Relaxed structures: Pnnm FeP2(010) on P41212 SiO2(101)

3 cells of FeP2(010) on 1 of SiO2(101), with [100] along [010]; the film is strained by +4.0% and +0.7% in the plane and −0.6% along its normal. The learned potential PET-MAD placed the film on the substrate, for up to three pairs of terminations. DFT then relaxed up to 6 Å on each side of the interface, with the rest of the substrate held and the rest of the film rigid, and the same atoms of each slab alone.

The interface (24 Fe, 40 O, 48 P and 20 Si atoms), relaxed in r2SCAN+rVV10:
132
Lattice="4.9536 0 0 0 8.4577 0 0 0 56" pbc="T T F"
O 3.907 5.023 7.053
O 3.921 7.579 8.207
Si 4.208 5.911 8.269
O 0.823 5.942 8.809
O 2.117 0.856 9.019
O 4.556 1.629 9.019
Si 1.109 2.041 9.126
Si 3.637 0.254 9.255
O 1.571 3.469 9.471
O 3.326 5.465 9.63
Si 1.78 5.123 9.763
O 3.789 8.297 10.797
O 1.321 5.317 11.288
Si 3.987 0.318 12.335
O 3.653 1.9 12.337
O 0.569 0.077 12.766
Si 0.964 4.868 12.777
O 4.385 4.381 12.87
O 1.908 3.646 13.243
Si 3.441 3.158 13.336
O 3.046 7.95 13.347
O 1.174 6.131 13.756
Si 1.513 7.708 13.781
O 3.779 2.687 14.841
O 1.302 8.242 15.287
Si 3.989 3.22 16.348
O 3.651 4.797 16.372
O 0.569 2.978 16.781
Si 0.964 7.77 16.792
O 4.385 7.282 16.885
O 1.908 6.547 17.258
O 3.046 2.393 17.362
Si 3.441 6.06 17.351
O 1.174 0.575 17.771
Si 1.513 2.152 17.796
O 3.779 5.588 18.857
O 1.302 2.685 19.302
Si 3.989 6.121 20.363
O 3.651 7.698 20.387
Si 0.964 2.213 20.807
O 0.569 5.88 20.796
O 4.385 1.726 20.9
O 1.908 0.991 21.273
Si 3.441 0.503 21.366
O 3.046 5.295 21.377
O 1.191 3.462 21.78
Si 1.503 5.039 21.824
O 3.954 0.135 22.83
O 1.181 5.433 23.364
Si 4.227 0.213 24.404
O 0.837 8.437 24.736
Si 0.952 4.809 24.855
O 3.331 7.428 24.944
O 3.752 1.638 25.009
O 1.949 3.567 25.128
O 4.437 4.2 25.133
Si 1.867 7.541 25.614
Si 3.389 3.077 25.677
O 1.194 6.086 25.834
O 2.173 8.392 26.965
P 3.336 2.858 27.97
P 3.235 5.498 28.045
P 3.123 8.367 28.303
Fe 4.721 1.306 28.854
Fe 4.805 4.225 28.947
Fe 4.706 6.97 28.897
P 1.442 2.753 29.449
P 1.483 5.582 29.532
P 1.377 8.392 29.63
P 3.937 1.345 30.883
P 3.963 4.181 30.912
P 3.929 6.981 30.913
Fe 2.35 2.753 31.557
Fe 2.329 5.586 31.614
Fe 2.311 8.396 31.625
P 0.712 1.36 32.334
P 0.726 4.167 32.344
P 0.712 6.981 32.351
P 3.175 2.761 33.679
P 3.175 5.58 33.679
P 3.175 8.399 33.679
Fe 4.794 1.349 34.406
Fe 4.794 4.168 34.406
Fe 4.794 6.988 34.406
P 1.46 2.76 35.135
P 1.46 5.579 35.135
P 1.46 8.399 35.135
P 3.937 1.352 36.47
P 3.937 4.172 36.47
P 3.937 6.991 36.47
Fe 2.319 2.761 37.201
Fe 2.319 5.58 37.201
Fe 2.319 8.399 37.201
P 0.697 1.35 37.925
P 0.697 4.169 37.925
P 0.697 6.988 37.925
P 3.175 2.761 39.266
P 3.175 5.58 39.266
P 3.175 8.399 39.266
Fe 4.794 1.349 39.993
Fe 4.794 4.168 39.993
Fe 4.794 6.988 39.993
P 1.46 2.76 40.722
P 1.46 5.579 40.722
P 1.46 8.399 40.722
P 3.937 1.352 42.058
P 3.937 4.172 42.058
P 3.937 6.991 42.058
Fe 2.319 2.761 42.788
Fe 2.319 5.58 42.788
Fe 2.319 8.399 42.788
P 0.697 1.35 43.513
P 0.697 4.169 43.513
P 0.697 6.988 43.513
P 3.19 2.762 44.838
P 3.19 5.581 44.838
P 3.19 8.4 44.838
Fe 4.795 1.352 45.563
Fe 4.795 4.171 45.563
Fe 4.795 6.99 45.563
P 1.458 2.762 46.262
P 1.458 5.581 46.262
P 1.458 8.4 46.262
P 3.876 1.355 47.633
P 3.876 4.175 47.633
P 3.876 6.994 47.633
Fe 2.236 2.761 48.249
Fe 2.236 5.581 48.249
Fe 2.236 8.4 48.249
P 0.688 1.357 49.002
P 0.688 4.176 49.002
P 0.688 6.996 49.002

The strained slab of Pnnm FeP2(010) alone (24 Fe and 48 P atoms), relaxed in r2SCAN+rVV10:
72
Lattice="4.9536 0 0 0 8.4577 0 0 0 34.56" pbc="T T F"
P 3.237 2.77 6.722
P 3.237 5.59 6.721
P 3.236 8.409 6.724
Fe 4.78 1.361 7.605
Fe 4.78 4.18 7.604
Fe 4.78 6.999 7.605
P 1.518 2.771 8.178
P 1.518 5.59 8.178
P 1.517 8.409 8.179
P 3.976 1.361 9.574
P 3.976 4.18 9.574
P 3.976 6.999 9.574
Fe 2.361 2.771 10.292
Fe 2.361 5.59 10.292
Fe 2.361 8.409 10.292
P 0.747 1.361 11.018
P 0.747 4.18 11.018
P 0.747 6.999 11.018
P 3.205 2.772 12.364
P 3.205 5.591 12.364
P 3.205 8.41 12.364
Fe 4.824 1.36 13.091
Fe 4.824 4.179 13.091
Fe 4.824 6.999 13.091
P 1.49 2.772 13.82
P 1.49 5.591 13.82
P 1.49 8.41 13.82
P 3.967 1.364 15.156
P 3.967 4.183 15.156
P 3.967 7.002 15.156
Fe 2.349 2.772 15.887
Fe 2.349 5.592 15.887
Fe 2.349 8.411 15.887
P 0.727 1.361 16.611
P 0.727 4.18 16.611
P 0.727 6.999 16.611
P 3.205 2.772 17.951
P 3.205 5.591 17.951
P 3.205 8.41 17.951
Fe 4.824 1.36 18.678
Fe 4.824 4.179 18.678
Fe 4.824 6.999 18.678
P 1.49 2.772 19.407
P 1.49 5.591 19.407
P 1.49 8.41 19.407
P 3.967 1.364 20.743
P 3.967 4.183 20.743
P 3.967 7.002 20.743
Fe 2.349 2.772 21.474
Fe 2.349 5.592 21.474
Fe 2.349 8.411 21.474
P 0.727 1.361 22.198
P 0.727 4.18 22.198
P 0.727 6.999 22.198
P 3.22 2.773 23.524
P 3.22 5.592 23.524
P 3.22 8.412 23.524
Fe 4.825 1.363 24.248
Fe 4.825 4.182 24.248
Fe 4.825 7.002 24.248
P 1.488 2.773 24.948
P 1.488 5.592 24.948
P 1.488 8.412 24.948
P 3.906 1.367 26.319
P 3.906 4.186 26.319
P 3.906 7.005 26.319
Fe 2.266 2.773 26.935
Fe 2.266 5.592 26.935
Fe 2.266 8.411 26.935
P 0.718 1.369 27.687
P 0.718 4.188 27.687
P 0.718 7.007 27.687
